Relaxed crystal structures

Tl5Ag3(P2S6)2 (C2/c), relaxed in r2SCAN+rVV10:
{"group": "C2/c", "cell": {"a": 25.682, "b": 7.37, "c": 12.884, "beta": 109.79}, "sites": [["Tl", "4e", 0, 0.0029, 0.25], ["Tl", "8f", 0.1579, 0.1053, 0.6157], ["Tl", "8f", 0.1601, 0.3714, 0.2689], ["Ag", "4e", 0, 0.5199, 0.25], ["Ag", "8f", 0.117, 0.344, 0.9624], ["P", "8f", 0.015, 0.352, 0.5074], ["P", "8f", 0.2393, 0.1584, 0.9244], ["S", "8f", 0.0526, 0.1906, 0.0458], ["S", "8f", 0.063, 0.3176, 0.668], ["S", "8f", 0.0628, 0.3282, 0.4096], ["S", "8f", 0.1604, 0.0689, 0.8887], ["S", "8f", 0.2042, 0.4563, 0.5305], ["S", "8f", 0.2464, 0.3183, 0.8013]]}

CsAgPSe3 (P21/c), relaxed in r2SCAN+rVV10:
{"group": "P2_1/c", "cell": {"a": 6.784, "b": 12.468, "c": 10.251, "beta": 125.39}, "sites": [["Cs", "4e", 0.2425, 0.1676, 0.4877], ["Ag", "4e", 0.1801, 0.561, 0.639], ["P", "4e", 0.3468, 0.5409, 0.3834], ["Se", "4e", 0.0672, 0.0829, 0.7469], ["Se", "4e", 0.2379, 0.6808, 0.457], ["Se", "4e", 0.4926, 0.5922, 0.2514]]}

Ag3Ge5P6 (I-43m), relaxed in r2SCAN+rVV10:
{"group": "I-43m", "cell": {"a": 10.311}, "sites": [["Ag", "12e", 0.1951, 0, 0], ["Ge", "8c", 0.2114, 0.2114, 0.2114], ["Ge", "12d", 0.25, 0.5, 0], ["P", "24g", 0.1284, 0.1284, 0.6397]]}

Ag3PSe4 (Pmn21), relaxed in r2SCAN+rVV10:
{"group": "Pmn2_1", "cell": {"a": 7.869, "b": 7.316, "c": 6.601}, "sites": [["Ag", "2a", 0, 0.1617, 0], ["Ag", "4b", 0.2003, 0.2761, 0.3734], ["P", "2a", 0, 0.7948, 0.4038], ["Se", "2a", 0, 0.0594, 0.5717], ["Se", "2a", 0, 0.8096, 0.0673], ["Se", "4b", 0.2272, 0.6326, 0.4981]]}
